Relaxed surfaces of V2O5 (Pnma)

Miller indices refer to the conventional cell with roughly a = 7.9 Å, b = 6.5 Å, c = 7.3 Å. A slab's termination, or an adsorbate's site, needn't be the most stable one. Unless it was free, the lattice is the bulk crystal's, which may come from another functional.

A (100) slab with H added as an adsorbate (HO20V8, net moment 1 μB), relaxed in r2SCAN+U with the first 7 atoms held:
29
Lattice="6.4594 0 0 0 7.5164 0 0 0 23.3735" pbc="T T F"
O 4.841 4.074 5.862
O 0.026 2.263 7.024
O 3.184 2.273 7.024
V 4.837 3.063 7.058
O 4.832 6.504 7.591
V 1.607 1.913 7.772
O 1.616 0.156 8.067
O 4.837 4.012 8.499
V 4.836 5.8 8.982
O 1.602 2.539 9.245
O 0.208 5.641 9.394
O 3.017 5.657 9.41
V 1.605 6.607 9.459
O 4.855 7.501 9.952
O 1.597 0.088 10.803
V 4.84 1.065 11.234
O 3.463 2.048 11.187
O 6.212 2.053 11.205
O 4.839 5.151 11.486
V 1.611 1.902 11.567
O 1.608 3.742 12.107
O 4.835 0.03 12.677
V 4.835 5.797 12.937
O 1.619 1.358 13.183
V 1.604 4.605 13.548
O 3.248 5.411 13.667
O 6.422 5.412 13.672
H 1.618 2.045 13.927
O 1.607 3.438 14.655

A (100) slab with H added as an adsorbate (HO20V8, net moment 1 μB), relaxed in r2SCAN+U with the first 7 atoms held:
29
Lattice="6.4594 0 0 0 7.5164 0 0 0 23.3735" pbc="T T F"
O 4.841 4.074 5.862
O 0.026 2.263 7.024
O 3.184 2.273 7.024
V 4.837 3.063 7.058
O 4.832 6.504 7.591
V 1.607 1.913 7.772
O 1.616 0.156 8.067
O 4.835 4.012 8.51
V 4.837 5.779 8.974
O 1.604 2.576 9.211
O 0.199 5.662 9.408
O 3.029 5.681 9.432
V 1.605 6.624 9.466
O 4.856 7.467 10.041
O 1.588 0.104 10.804
V 4.841 0.927 11.385
O 3.42 1.876 11.421
O 6.245 1.898 11.435
O 4.857 4.987 11.54
V 1.606 1.807 11.855
O 1.622 3.58 12.209
O 4.834 7.373 12.769
V 4.849 5.6 13.003
O 1.607 1.148 13.288
V 1.617 4.474 13.721
O 3.28 5.223 13.751
O 6.415 5.225 13.763
H 1.608 2.439 14.895
O 1.621 3.386 15.109

A (100) slab with H added as an adsorbate (HO20V8, net moment 1 μB), relaxed in r2SCAN+U with the first 7 atoms held:
29
Lattice="6.4594 0 0 0 7.5164 0 0 0 23.3735" pbc="T T F"
O 4.841 4.074 5.862
O 0.026 2.263 7.024
O 3.184 2.273 7.024
V 4.837 3.063 7.058
O 4.832 6.504 7.591
V 1.607 1.913 7.772
O 1.616 0.156 8.067
O 4.833 4 8.508
V 4.836 5.788 8.977
O 1.605 2.584 9.213
O 0.208 5.58 9.399
O 3.013 5.591 9.424
V 1.604 6.563 9.417
O 4.854 7.386 10.052
O 1.595 7.465 10.817
V 4.845 0.974 11.337
O 3.467 1.933 11.311
O 6.218 1.936 11.332
H 1.76 4.179 11.385
O 4.831 5.04 11.735
V 1.617 1.631 11.795
O 1.641 3.684 12.214
O 4.835 7.467 12.818
V 4.84 5.764 13.141
O 1.625 1.085 13.267
V 1.613 4.621 13.79
O 0.003 5.412 13.864
O 3.22 5.412 13.875
O 1.601 3.513 14.886

A (100) slab with H added as an adsorbate (HO20V8, net moment 1 μB), relaxed in r2SCAN+U with the first 7 atoms held:
29
Lattice="6.4594 0 0 0 7.5164 0 0 0 23.3735" pbc="T T F"
O 4.841 4.074 5.862
O 0.026 2.263 7.024
O 3.184 2.273 7.024
V 4.837 3.063 7.058
O 4.832 6.504 7.591
V 1.607 1.913 7.772
O 1.616 0.156 8.067
O 4.841 4.009 8.504
V 4.838 5.794 8.977
O 1.605 2.556 9.228
O 0.203 5.631 9.402
O 3.019 5.629 9.412
V 1.611 6.59 9.445
O 4.845 7.446 10.019
O 1.606 0.038 10.81
V 4.84 1.024 11.297
O 3.474 2.001 11.291
O 6.202 2.008 11.294
O 4.843 5.089 11.62
V 1.608 1.771 11.704
O 1.612 3.753 12.243
O 4.842 7.481 12.765
V 4.843 5.767 13.044
O 1.608 1.28 13.23
V 1.613 4.588 13.633
O 0.011 5.397 13.777
O 3.214 5.398 13.777
H 1.61 2.412 14.415
O 1.613 3.334 14.808

A (100) slab with H added as an adsorbate (HO20V8, net moment 1 μB), relaxed in r2SCAN+U with the first 7 atoms held:
29
Lattice="6.4594 0 0 0 7.5164 0 0 0 23.3735" pbc="T T F"
O 4.841 4.074 5.862
O 0.026 2.263 7.024
O 3.184 2.273 7.024
V 4.837 3.063 7.058
O 4.832 6.504 7.591
V 1.607 1.913 7.772
O 1.616 0.156 8.067
O 4.814 4.012 8.516
V 4.856 5.783 8.97
O 1.618 2.592 9.2
O 0.227 5.609 9.381
O 3.088 5.75 9.545
V 1.6 6.625 9.475
O 4.99 7.452 10.052
O 1.439 0.092 10.801
V 4.966 0.783 11.481
O 3.538 1.592 11.623
O 6.239 2.097 11.556
H 5.928 3.036 11.651
O 5.209 4.556 11.915
V 1.665 1.617 12.078
O 1.825 3.454 12.594
O 5.134 7.177 12.783
V 5.149 5.441 13.259
O 1.545 0.84 13.433
V 1.897 4.371 14.018
O 3.591 5.155 14.017
O 0.2 5.175 14.092
O 1.915 3.361 15.215
